Relaxed surfaces of LaBa3O4 (R-3m)

Miller indices refer to the conventional cell with roughly a = 3.9 Å, c = 37.7 Å. A slab's termination, or an adsorbate's site, needn't be the most stable one. Unless it was free, the lattice is the bulk crystal's, which may come from another functional.

A (01-15) slab (24 Ba, 8 La and 32 O atoms), relaxed in r2SCAN:
64
Lattice="7.6272 0 0 1.9068 13.8327 0 0 0 27.9197" pbc="T T F"
Ba 5.724 2.893 6.836
Ba 1.908 1.239 6.932
O 4.076 1.492 8.074
O 7.364 1.48 8.071
Ba 7.621 13.34 8.389
O 1.794 11.083 9.351
O 5.83 11.086 9.359
La 7.623 9.645 9.527
La 3.812 9.867 9.481
Ba 7.635 5.906 9.766
Ba 3.821 6.018 9.769
O 1.948 8.085 10.117
O 5.678 8.086 10.15
Ba 3.792 2.312 10.531
Ba 7.649 2.264 10.542
O 5.735 4.372 10.64
O 1.906 4.43 10.659
O 5.723 0.311 10.98
O 1.905 0.552 11.469
Ba 1.954 12.451 11.585
Ba 5.666 12.474 11.578
O 3.807 10.096 11.832
O 7.633 10.01 11.9
La 1.913 8.481 12.439
La 5.713 8.498 12.447
O 3.817 6.96 13.013
O 7.623 6.971 13.027
Ba 5.723 4.741 13.135
Ba 1.907 4.735 13.162
O 3.831 2.997 13.698
O 7.612 2.991 13.697
Ba 5.72 0.984 13.91
Ba 1.907 1.02 14.009
O 1.922 12.846 14.223
O 5.703 12.84 14.221
Ba 3.811 11.096 14.785
Ba 7.627 11.102 14.758
O 1.911 8.866 14.893
O 5.717 8.877 14.907
La 3.821 7.339 15.473
La 7.621 7.357 15.481
O 1.901 5.827 16.019
O 5.727 5.741 16.088
Ba 3.868 3.363 16.342
Ba 7.58 3.386 16.334
O 5.723 1.453 16.451
O 1.904 1.694 16.94
O 7.628 11.407 17.261
O 3.799 11.465 17.279
Ba 5.742 13.525 17.389
Ba 1.885 13.574 17.378
O 3.856 7.751 17.77
O 7.586 7.752 17.802
Ba 5.713 9.819 18.15
Ba 1.899 9.931 18.154
La 5.722 5.97 18.438
La 1.911 6.192 18.392
O 3.704 4.751 18.561
O 7.74 4.754 18.569
Ba 1.913 2.498 19.531
O 0.264 0.524 19.849
O 3.551 0.513 19.846
Ba 5.719 0.766 20.988
Ba 3.81 12.944 21.084

A (01-15) slab (12 Ba, 4 La and 16 O atoms), relaxed in r2SCAN with the first 12 atoms held:
32
Lattice="3.8136 0 0 1.9068 13.8327 0 0 0 27.6637" pbc="T T F"
Ba 1.907 3.631 11.675
O 3.814 1.667 12.023
Ba 3.814 13.648 12.42
O 1.907 11.471 12.676
La 3.814 9.89 13.19
O 1.907 8.309 13.704
Ba 3.814 6.132 13.96
O 1.907 4.281 14.357
Ba 3.814 2.317 14.705
O 1.907 0.352 15.053
Ba 1.907 12.334 15.45
O 3.814 10.157 15.706
Ba 3.814 8.12 7.17
O 1.907 6.797 8.165
Ba 3.814 4.756 8.553
O 1.907 2.885 9.123
Ba 3.813 1.095 9.331
O 3.814 12.711 9.97
La 1.907 11.194 10.193
Ba 1.907 7.467 10.761
O 3.814 9.658 10.844
O 3.813 5.575 11.087
La 1.907 8.612 16.186
O 3.813 7.034 16.729
Ba 1.907 4.615 17.182
O 3.814 2.738 17.294
Ba 1.907 0.935 17.841
O 1.907 12.758 17.966
O 1.907 9.122 18.473
Ba 3.814 11.119 18.75
La 3.814 7.387 19.128
O 1.907 6.17 19.207

A (0 1 -1 11) slab (30 Ba, 10 La and 40 O atoms), relaxed in r2SCAN:
80
Lattice="7.6272 0 0 1.9068 17.5411 0 0 0 27.7468" pbc="T T F"
Ba 7.626 14.56 6.907
Ba 3.813 16.414 6.855
Ba 5.719 0.568 8.018
O 5.975 16.076 8.027
O 9.276 16.078 8.024
La 1.907 3.743 9.203
O 4.003 2.337 9.311
O 7.437 2.337 9.307
La 5.72 3.995 9.389
O 3.66 5.373 9.575
O 7.78 5.379 9.573
Ba 1.907 7.639 9.579
Ba 5.724 7.818 9.606
O 3.838 9.525 10.053
O 7.609 9.478 10.079
Ba 1.917 11.489 10.061
Ba 5.712 11.57 10.071
Ba 1.916 15.321 10.461
Ba 5.701 15.354 10.473
O 3.815 13.486 10.683
O 7.614 13.58 10.691
O 7.626 17.422 11.4
La 3.817 1.505 11.482
La 7.626 1.496 11.474
O 1.905 3.158 11.533
O 3.816 17.406 11.559
O 5.723 3.242 11.674
Ba 3.794 5.416 12.201
Ba 7.649 5.413 12.198
O 1.91 7.279 12.171
O 5.717 7.268 12.185
Ba 3.808 9.231 12.613
Ba 7.635 9.234 12.618
O 1.898 11.228 12.793
O 5.729 11.238 12.793
Ba 3.811 13.075 13.164
Ba 7.628 13.065 13.155
O 1.919 15.203 13.831
O 5.707 15.205 13.827
O 3.827 0.938 13.919
O 7.615 0.94 13.916
La 7.628 16.83 13.856
La 3.813 16.854 13.891
Ba 1.906 3.077 14.592
Ba 5.723 3.068 14.583
O 3.805 4.905 14.953
O 7.636 4.914 14.954
Ba 1.899 6.909 15.129
Ba 5.726 6.911 15.134
Ba 1.885 10.729 15.549
Ba 5.74 10.726 15.546
O 3.817 8.875 15.561
O 7.624 8.864 15.575
O 3.811 12.901 16.073
O 7.629 12.985 16.214
O 7.625 16.278 16.188
La 1.908 14.647 16.273
La 5.717 14.637 16.265
O 3.815 16.261 16.346
O 1.92 2.563 17.056
O 5.719 2.657 17.063
Ba 3.833 0.789 17.274
Ba 7.618 0.821 17.285
Ba 3.822 4.572 17.676
Ba 7.617 4.654 17.686
O 5.696 6.618 17.694
O 1.925 6.665 17.668
Ba 3.81 8.325 18.141
Ba 7.627 8.503 18.168
O 1.754 10.763 18.173
O 5.874 10.77 18.172
La 3.814 12.147 18.358
O 2.097 13.805 18.439
O 5.531 13.805 18.436
La 7.627 12.4 18.544
O 0.258 0.065 19.723
O 3.559 0.066 19.719
Ba 3.815 15.575 19.729
Ba 1.908 1.582 20.84
Ba 7.628 17.27 20.891

A (01-18) slab (12 Ba, 4 La and 16 O atoms), relaxed in r2SCAN:
32
Lattice="3.8136 0 0 0 15.447 0 0 0 24.3276" pbc="T T F"
Ba 1.907 2.146 7.991
Ba 1.907 5.969 7.976
Ba 1.907 13.722 7.989
O 0 0.075 8.182
O 0 4.157 8.195
La 1.907 9.794 8.231
O 0 11.298 8.295
O 0 8.139 8.477
O 1.907 2.159 10.61
O 1.907 9.607 10.584
O 1.907 13.64 10.594
Ba 0 0.198 10.758
Ba 0 4.104 10.78
La 0 7.892 10.836
O 1.907 6.265 10.862
Ba 0 11.781 10.879
Ba 1.907 2.165 13.448
La 1.907 6.054 13.491
O 0 7.682 13.466
Ba 1.907 9.843 13.548
Ba 1.907 13.749 13.57
O 0 0.307 13.734
O 0 4.339 13.744
O 0 11.787 13.717
O 1.907 5.807 15.851
O 1.907 2.648 16.032
La 0 4.153 16.096
O 1.907 9.79 16.133
O 1.907 13.872 16.145
Ba 0 0.225 16.339
Ba 0 11.801 16.337
Ba 0 7.977 16.351

A (01-12) slab (12 Ba, 4 La and 16 O atoms), relaxed in r2SCAN:
32
Lattice="3.8136 0 0 0 12.8799 0 0 0 28.8055" pbc="T T F"
Ba 0 8.583 7.198
O 1.907 7.64 8.513
O 0 0.527 9.295
Ba 0 5.694 9.412
La 1.907 12.232 9.578
O 1.907 4.211 10.411
O 0 10.741 10.717
Ba 1.907 8.785 10.931
Ba 0 2.403 10.992
O 0 7.045 11.764
O 1.907 0.279 11.982
Ba 1.907 5.302 12.771
La 0 11.755 12.793
O 0 3.406 13.576
O 1.907 10.3 13.634
Ba 0 8.247 14.346
Ba 1.907 1.81 14.459
O 1.907 6.651 15.229
O 0 12.636 15.171
Ba 0 4.755 16.034
La 1.907 11.181 16.013
O 0 9.778 16.823
O 1.907 3.012 17.042
Ba 1.907 7.654 17.813
Ba 0 1.272 17.875
O 1.907 12.196 18.089
O 0 5.846 18.394
La 0 10.705 19.228
Ba 1.907 4.363 19.394
O 1.907 9.53 19.511
O 0 2.417 20.292
Ba 1.907 1.474 21.608
